Relaxed point defects in Ca15Ge9O32 (P1)

Each is one defect in a periodic cell, named by the atoms that it adds and removes. Nearby atoms may have rearranged, and its site needn't be the most stable one. Unless it was free, the lattice is the bulk crystal's, which may come from another functional.

One Ge vacancy (Ca30Ge17O64), relaxed in r2SCAN:
111
Lattice="10.5282 -0.0012 -0.0018 -0.0013 11.4189 -0.0117 10.5244 11.4038 13.4759" pbc="T T T"
Ge 0.01 0.011 0.009
Ca 7.876 5.688 0.009
Ca 2.67 5.751 -0.005
O 1.161 1.589 0.123
O 6.961 2.049 0.261
O 1.118 7.512 0.321
O 6.442 7.56 0.312
O 1.204 10.847 1.405
O 9.388 12.269 1.38
Ge 7.545 12.404 1.484
Ca 5.262 3.083 1.583
O 6.898 10.801 1.625
Ge 2.122 12.454 1.572
Ca 10.369 3.185 1.655
O 11.652 5.106 1.678
O 6.353 5.162 1.691
O 9.14 6.714 1.699
Ge 10.884 6.721 1.705
O 3.886 6.783 1.699
Ge 5.633 6.794 1.696
Ca 2.617 8.851 1.682
Ca 7.949 8.869 1.736
O 3.817 12.517 1.68
O 11.856 13.208 2.946
O 6.879 13.174 2.959
O 11.653 7.502 3.097
O 6.406 7.557 3.098
Ca 5.248 11.329 3.131
Ca 10.419 11.349 3.328
Ca 2.653 5.661 3.358
Ca 7.867 5.679 3.386
O 3.72 9.547 3.618
O 4.145 3.802 3.651
O 9.372 3.816 3.656
O 9.024 9.492 3.713
O 11.907 4.611 5.041
O 4.156 6.209 5.047
O 6.49 10.345 5.027
Ge 13.53 10.347 5.022
O 11.776 10.388 4.993
O 9.004 11.917 5.042
O 14.312 11.944 4.987
Ca 7.827 13.893 5.008
Ca 13.128 13.898 4.975
Ge 4.899 4.582 5.052
O 6.646 4.615 5.076
Ge 10.158 4.586 5.051
O 9.416 6.21 5.057
Ca 5.282 8.227 5.063
Ca 10.564 8.209 5.073
Ge 8.232 10.301 5.082
O 14.281 9.574 6.428
O 9.385 15.24 6.435
O 14.647 15.24 6.437
O 9.018 9.57 6.492
Ca 13.167 5.709 6.735
Ca 5.271 11.423 6.741
Ca 10.535 11.422 6.74
Ca 7.904 17.135 6.745
O 6.424 7.603 7.043
O 11.685 7.603 7.045
O 12.052 13.274 6.988
O 6.789 13.27 7.052
O 12.067 10.927 8.439
Ge 12.839 12.543 8.398
Ca 10.506 14.634 8.407
Ca 15.789 14.617 8.417
O 11.655 16.634 8.423
O 16.914 16.635 8.433
O 9.164 18.233 8.439
O 14.424 18.228 8.404
Ge 10.912 18.257 8.429
Ge 16.172 18.261 8.428
Ca 7.942 8.946 8.505
Ca 13.244 8.951 8.473
O 6.758 10.9 8.492
Ge 7.54 12.496 8.458
O 9.295 12.455 8.487
O 14.58 12.498 8.452
O 12.046 13.352 9.767
O 11.698 19.028 9.824
O 16.926 19.042 9.829
O 17.351 13.296 9.862
Ca 13.204 17.164 10.094
Ca 18.418 17.183 10.122
Ca 10.652 11.495 10.152
Ca 15.823 11.514 10.349
O 9.417 15.341 10.383
O 14.665 15.287 10.382
O 9.215 9.636 10.534
O 14.191 9.67 10.522
Ca 13.122 13.974 11.744
O 17.254 10.326 11.799
Ca 18.453 13.993 11.799
Ge 15.437 16.049 11.784
Ge 10.186 16.122 11.774
O 11.931 16.13 11.781
O 17.184 16.06 11.781
O 9.419 17.737 11.802
O 14.718 17.681 11.789
Ca 10.702 19.659 11.825
Ge 18.948 10.389 11.908
O 14.173 12.043 11.855
Ca 15.808 19.76 11.897
Ge 13.526 10.44 11.996
O 11.683 10.575 12.1
O 19.867 11.997 12.075
O 14.628 15.284 13.168
O 19.953 15.332 13.159
O 14.11 20.795 13.219
O 19.909 21.254 13.358
